Relaxed point defects in MnCoB8 (P2/m)

Each is one defect in a periodic cell, named by the atoms that it adds and removes. Nearby atoms may have rearranged, and its site needn't be the most stable one. Unless it was free, the lattice is the bulk crystal's, which may come from another functional.

Cu in place of one Mn atom (B88Co11CuMn10, net moment 18.1 μB), relaxed in r2SCAN:
110
Lattice="5.328 -5.8953 -4.6158 -0.0306 -8.843 4.6081 -5.2362 0 -9.2083" pbc="T T T"
B -0.555 -7.37 -10.798
B -0.555 -4.418 -10.801
B 1.09 -7.387 -10.368
B -1.58 -5.894 -10.345
B 2.056 -5.895 -9.898
B -3.245 -2.949 -9.894
Mn 0.06 -11.728 -9.214
Mn 0.063 -8.867 -9.204
Mn 0.066 -5.89 -9.211
B -1.935 -8.839 -8.52
B -1.932 -5.895 -8.52
B -1.935 -2.947 -8.521
B 1.712 -8.841 -8.071
B -3.589 -5.902 -8.071
B 1.714 -5.896 -8.074
B -3.595 -2.947 -8.062
B -0.961 -13.237 -8.032
B -0.973 -10.314 -8.033
B -0.963 -7.37 -8.04
B -0.962 -4.42 -8.04
B 0.7 -13.237 -7.574
B 0.689 -10.316 -7.615
B 0.692 -7.368 -7.625
B -4.604 -4.422 -7.618
B 0.694 -4.422 -7.625
B -4.598 -1.501 -7.565
Co -2.611 -10.305 -6.902
Co -2.606 -7.375 -6.909
Co 2.687 -7.371 -6.924
Co -2.597 -4.426 -6.911
Co -2.599 -1.476 -6.895
B -0.597 -10.318 -6.188
B -0.59 -7.366 -6.194
B -0.595 -4.424 -6.197
B 1.062 -13.244 -5.764
B 1.063 -10.316 -5.779
B 3.689 -8.843 -5.764
B 1.067 -7.364 -5.774
B -4.243 -7.342 -5.787
B 3.711 -5.894 -5.782
B -4.236 -4.417 -5.778
B 1.067 -4.427 -5.78
B -1.619 -2.95 -5.753
B -1.62 -11.795 -5.743
B -1.603 -8.84 -5.743
B -1.622 -5.898 -5.74
B 2.027 -11.784 -5.286
B -3.243 -8.842 -5.313
B 2.031 -8.839 -5.303
B -3.281 -5.895 -5.287
B 2.051 -5.897 -5.28
B -3.269 -2.952 -5.28
Mn 0.032 -11.778 -4.595
Mn 0.034 -8.849 -4.606
Mn 0.027 -5.889 -4.61
Mn 0.029 -2.96 -4.621
B 3.33 -11.786 -3.936
B -1.99 -8.841 -3.937
B 3.342 -8.843 -3.929
B -1.97 -5.9 -3.913
B 3.304 -5.897 -3.903
B -1.966 -2.954 -3.93
B 1.68 -11.789 -3.463
B 1.683 -8.84 -3.476
B -3.628 -5.895 -3.452
B 1.664 -5.898 -3.473
B 1.681 -2.944 -3.473
B -1.001 -1.494 -3.452
B -1.006 -10.311 -3.437
B 4.297 -10.322 -3.438
B -3.649 -8.844 -3.434
B -1.005 -7.374 -3.442
B 4.304 -7.396 -3.429
B -1.002 -4.422 -3.437
B 0.656 -10.314 -3.019
B 0.651 -7.372 -3.022
B 0.658 -4.42 -3.028
Co 2.66 -13.262 -2.321
Co 2.658 -10.312 -2.305
Co -2.626 -7.368 -2.292
Co 2.667 -7.364 -2.308
Co -2.633 -4.421 -2.3
Co 2.672 -4.433 -2.314
B 4.659 -13.238 -1.651
B -0.633 -10.317 -1.591
B 4.666 -10.316 -1.598
B -0.63 -7.37 -1.591
B -0.628 -4.422 -1.601
B -0.639 -1.501 -1.642
B 3.656 -11.791 -1.154
B 1.023 -10.319 -1.176
B 1.025 -7.368 -1.177
B 1.034 -4.424 -1.183
B 1.023 -1.501 -1.185
B -1.653 -8.842 -1.142
B 3.65 -8.836 -1.145
B -1.651 -5.898 -1.145
B 1.997 -11.791 -0.695
B 1.993 -8.844 -0.696
B 1.996 -5.899 -0.696
Mn -0.005 -8.849 -0.005
Mn -0.002 -5.872 -0.013
Mn 0.001 -3.01 -0.003
Cu 0 0 0
B 3.307 -11.789 0.678
B -1.994 -8.843 0.682
B 1.641 -8.844 1.129
B -1.029 -7.351 1.152
B 0.616 -10.32 1.585
B 0.616 -7.368 1.582

Cu in place of one Co atom (B88Co10CuMn11, net moment 17.7 μB), relaxed in r2SCAN:
110
Lattice="5.328 -5.8953 -4.6158 -0.0306 -8.843 4.6081 -5.2362 0 -9.2083" pbc="T T T"
B -0.567 -7.365 -10.802
B -0.554 -4.422 -10.815
B 1.09 -7.367 -10.381
B -1.583 -5.89 -10.355
B 2.053 -5.905 -9.855
B -3.241 -2.948 -9.903
Mn 0.062 -11.791 -9.22
Mn 0.062 -8.839 -9.214
Mn 0.057 -5.906 -9.206
B -1.933 -8.843 -8.523
B -1.935 -5.892 -8.528
B -1.934 -2.945 -8.53
B 1.711 -8.842 -8.077
B -3.588 -5.894 -8.071
B 1.705 -5.907 -8.059
B -3.586 -2.945 -8.076
B -0.974 -13.267 -8.045
B -0.962 -10.32 -8.045
B -0.966 -7.368 -8.041
B -0.965 -4.419 -8.048
B 0.666 -13.265 -7.634
B 0.694 -10.319 -7.629
B 0.692 -7.372 -7.619
B -4.604 -4.417 -7.622
B 0.688 -4.419 -7.624
B -4.603 -1.473 -7.619
Co -2.605 -10.325 -6.925
Co -2.6 -7.373 -6.915
Co 2.697 -7.376 -6.902
Co -2.605 -4.415 -6.922
Co -2.605 -1.472 -6.902
B -0.594 -10.323 -6.205
B -0.596 -7.372 -6.201
B -0.6 -4.419 -6.205
B -1.614 -11.795 -5.751
B 1.064 -10.316 -5.776
B -1.613 -8.859 -5.763
B -4.237 -7.37 -5.782
B 1.057 -7.372 -5.776
B -1.613 -5.884 -5.765
B 3.679 -5.897 -5.753
B -4.238 -4.419 -5.778
B 1.058 -4.422 -5.783
B 1.074 -13.263 -5.75
B 3.678 -8.846 -5.749
B -1.619 -2.949 -5.748
B -3.266 -8.844 -5.307
B 2.026 -8.845 -5.295
B -3.265 -5.898 -5.308
B 2.026 -5.898 -5.297
B -3.273 -2.946 -5.291
B 2.023 -11.779 -5.249
Mn 0.026 -11.777 -4.6
Mn 0.035 -8.856 -4.616
Mn 0.035 -5.885 -4.619
Mn 0.03 -2.951 -4.61
B -1.961 -8.855 -3.968
B -1.961 -5.886 -3.969
B 3.327 -11.79 -3.909
B 3.333 -8.843 -3.921
B 3.331 -5.898 -3.924
B -1.964 -2.949 -3.917
B 1.674 -11.775 -3.453
B -3.621 -8.865 -3.489
B 1.675 -8.839 -3.465
B -1.013 -7.371 -3.467
B -3.621 -5.875 -3.491
B 1.675 -5.901 -3.469
B 1.677 -2.952 -3.475
B -1.003 -10.317 -3.44
B 4.3 -10.315 -3.436
B 4.303 -7.369 -3.44
B -0.998 -4.424 -3.444
B -0.998 -1.476 -3.43
B 0.656 -10.311 -3.012
B 0.645 -7.369 -3.009
B 0.658 -4.426 -3.023
Co 2.662 -13.261 -2.301
Co 2.666 -10.309 -2.291
Cu -2.633 -7.369 -2.3
Co 2.668 -7.37 -2.307
Co -2.631 -4.424 -2.306
Co 2.66 -4.421 -2.309
B 4.667 -13.265 -1.593
B -0.633 -10.315 -1.587
B 4.667 -10.312 -1.594
B -0.605 -7.369 -1.582
B -0.633 -4.422 -1.589
B -0.632 -1.478 -1.586
B 1.023 -10.314 -1.172
B 1.035 -7.367 -1.171
B 1.025 -4.422 -1.176
B 1.028 -1.476 -1.18
B 3.651 -11.788 -1.147
B -1.646 -8.863 -1.109
B 3.651 -8.839 -1.141
B -1.645 -5.873 -1.111
B 1.994 -11.791 -0.693
B 1.996 -8.843 -0.692
B 1.997 -5.893 -0.692
Mn -0.001 -8.843 0.004
Mn -0.001 -5.892 0.002
Mn 0 -2.948 0
Mn 0.001 -0.004 -0.002
B 3.302 -11.791 0.684
B -2.001 -8.841 0.707
B 1.647 -8.846 1.139
B -1.029 -7.368 1.182
B 0.63 -10.321 1.586
B 0.63 -7.369 1.586

Cu in place of one B atom (B87Co11CuMn11, net moment 18.1 μB), relaxed in r2SCAN:
110
Lattice="5.328 -5.8953 -4.6158 -0.0306 -8.843 4.6081 -5.2362 0 -9.2083" pbc="T T T"
B -0.571 -7.353 -10.803
B -0.639 -4.422 -10.702
B 1.086 -7.365 -10.388
B -1.603 -5.891 -10.324
B 2.056 -5.896 -9.91
B -3.253 -2.953 -9.896
Mn 0.043 -11.695 -9.308
Mn 0.059 -8.838 -9.219
Mn 0.055 -5.907 -9.182
B -1.932 -8.836 -8.527
B -1.941 -5.903 -8.504
B -1.939 -2.945 -8.504
B -1.095 -13.264 -8.11
B -0.972 -10.31 -8.058
B 1.706 -8.84 -8.083
B -3.594 -5.897 -8.057
B 1.713 -5.898 -8.078
B -3.597 -2.946 -8.068
B -0.973 -7.376 -8.029
B -0.963 -4.423 -8.029
Cu 0.7 -13.263 -7.627
B 0.687 -10.326 -7.631
B 0.687 -7.373 -7.623
B -4.607 -4.407 -7.633
B 0.692 -4.422 -7.62
B -4.613 -1.461 -7.62
Co -2.596 -10.327 -6.912
Co -2.612 -7.372 -6.887
Co 2.689 -7.381 -6.928
Co -2.598 -4.419 -6.914
Co -2.595 -1.489 -6.899
B -0.6 -10.33 -6.2
B -0.598 -7.375 -6.19
B -0.6 -4.422 -6.188
B 1.056 -10.319 -5.783
B -1.608 -8.849 -5.754
B 3.678 -8.843 -5.755
B 1.058 -7.373 -5.786
B -1.611 -5.898 -5.752
B 3.663 -5.904 -5.769
B -4.238 -4.395 -5.796
B 1.059 -4.423 -5.783
B 1.05 -13.265 -5.72
B -1.631 -11.793 -5.718
B -4.247 -7.369 -5.729
B -1.616 -2.953 -5.74
B 2.025 -11.79 -5.304
B -3.27 -8.862 -5.312
B 2.025 -8.844 -5.304
B -3.272 -5.877 -5.309
B 2.017 -5.902 -5.306
B -3.275 -2.939 -5.295
Mn 0.026 -11.779 -4.578
Mn 0.036 -8.85 -4.605
Mn 0.032 -5.895 -4.608
Mn 0.03 -2.946 -4.613
B 3.33 -5.914 -3.95
B 3.338 -11.785 -3.912
B -1.935 -8.849 -3.903
B 3.335 -8.844 -3.93
B -1.936 -5.888 -3.904
B -1.964 -2.947 -3.917
B 1.685 -11.792 -3.471
B -3.565 -8.952 -3.525
B 1.684 -8.839 -3.475
B 4.291 -7.371 -3.453
B 1.68 -5.895 -3.473
B -3.565 -5.784 -3.526
B 1.681 -2.951 -3.48
B -0.986 -10.321 -3.417
B 4.3 -10.308 -3.444
B -0.977 -7.369 -3.43
B -0.984 -4.413 -3.426
B -0.995 -1.482 -3.434
B 0.668 -10.314 -3.015
B 0.681 -7.37 -3.031
B 0.669 -4.423 -3.019
Co 2.664 -13.267 -2.311
Co 2.661 -10.305 -2.321
Co 2.664 -7.36 -2.305
Co -2.625 -4.405 -2.296
Co 2.624 -4.419 -2.269
Co -2.516 -7.369 -2.237
B 4.674 -13.265 -1.607
B -0.624 -10.316 -1.578
B 4.664 -10.293 -1.621
B -0.616 -7.371 -1.57
B -0.634 -4.422 -1.583
B -0.632 -1.491 -1.614
B 3.633 -11.779 -1.164
B 1.034 -10.315 -1.174
B 3.648 -8.832 -1.153
B 1.028 -7.37 -1.167
B 1.012 -4.423 -1.155
B 1.03 -1.495 -1.197
B -1.643 -8.852 -1.119
B -1.645 -5.888 -1.121
B 1.987 -11.788 -0.699
B 1.997 -8.839 -0.688
B 1.984 -5.9 -0.677
Mn -0.017 -0.095 -0.091
Mn 0.006 -8.853 0.008
Mn 0.001 -5.894 0.011
Mn -0.003 -2.941 -0.006
B 3.3 -11.77 0.658
B -1.989 -8.851 0.702
B 1.653 -8.845 1.14
B -1.023 -7.374 1.184
B 0.635 -10.332 1.572
B 0.633 -7.373 1.587
